Relaxed structures: Al0.125Ga0.875As/GaAs0.5625P0.4375 on GaAs(001)

Each layer is strained to the substrate's lattice, and an alloy is one quasirandom cell.

A superlattice of the two layers (Al4As39Ga44P9), relaxed in r2SCAN:
96
Lattice="7.9917 0 0 0 7.9917 0 0 0 33.3644" pbc="T T T"
Ga 4.004 4.037 0.7
Ga 7.982 4.001 0.725
Al 0 7.986 0.748
Ga 3.993 7.954 0.719
As 2.004 4.003 2.118
As 5.986 4.001 2.136
As 2.003 7.986 2.14
As 5.986 7.987 2.14
Ga 2.007 2.002 3.537
Al 5.983 1.998 3.54
Ga 2 5.99 3.546
Ga 5.991 5.993 3.549
As 7.991 2 4.94
As 3.996 2.001 4.958
As 0.001 5.993 4.955
As 3.994 5.992 4.959
Ga 0.002 0.003 6.361
Ga 3.993 0.001 6.366
Ga 0.002 3.994 6.362
Ga 3.993 3.996 6.368
As 1.996 0 7.775
As 5.995 0.002 7.773
As 1.997 3.996 7.773
As 5.994 3.995 7.771
Ga 1.997 2 9.182
Ga 5.994 2.001 9.183
Ga 1.997 5.992 9.18
Ga 5.995 5.991 9.181
As 0.001 1.997 10.593
As 3.995 2 10.591
As 0.002 5.994 10.591
As 3.994 5.993 10.591
Ga 3.996 0 11.998
Ga 0.003 3.997 11.998
Ga 3.993 3.996 12.003
Al 7.99 7.99 11.996
As 1.995 0.002 13.403
As 5.996 0.004 13.404
As 1.996 3.994 13.423
As 5.996 3.991 13.407
Ga 1.994 1.987 14.833
Al 6.001 1.996 14.819
Ga 2.001 6.005 14.82
Ga 5.991 5.993 14.805
As 4.004 1.99 16.222
As 7.986 1.988 16.245
As 4.002 6.002 16.222
As 7.986 6.004 16.219
Ga 4.036 0.001 17.648
Ga 0.004 4.01 17.625
Ga 3.994 3.995 17.611
Ga 7.951 7.977 17.666
As 2.006 4.004 19.033
As 5.987 4.003 19.011
As 2.006 7.981 19.031
P 5.986 7.983 19.01
Ga 2.001 1.994 20.423
Ga 5.991 1.951 20.352
Ga 5.952 6.038 20.386
Ga 2.046 5.995 20.455
As 4.022 1.99 21.793
As 7.966 1.989 21.791
P 4.024 6.002 21.777
As 7.969 6.001 21.787
Ga 4.053 4.05 23.14
Ga 7.933 3.998 23.187
Ga 4.046 7.937 23.154
Ga 7.939 7.987 23.2
As 2.012 4.011 24.521
P 5.978 4.01 24.53
As 2.011 7.976 24.524
P 5.978 7.977 24.533
Ga 5.944 1.998 25.827
Ga 2.052 1.991 25.901
Ga 1.999 6 25.947
Ga 5.989 5.993 25.871
P 4.021 1.991 27.221
As 7.971 1.992 27.223
P 4.017 6.001 27.22
P 7.968 6.001 27.219
Ga 4.01 3.998 28.512
Ga 4.05 7.989 28.549
Ga 7.978 4.051 28.561
Ga 7.936 7.938 28.596
As 2.016 4.014 29.925
As 2.013 7.975 29.924
P 5.977 7.974 29.946
As 5.976 4.011 29.952
Ga 1.999 1.997 31.3
Ga 5.992 1.951 31.28
Ga 5.936 6.039 31.335
Ga 2.059 5.996 31.357
As 4 1.99 32.699
As 7.987 1.987 32.699
P 4.002 6.005 32.72
As 7.989 6.005 32.695
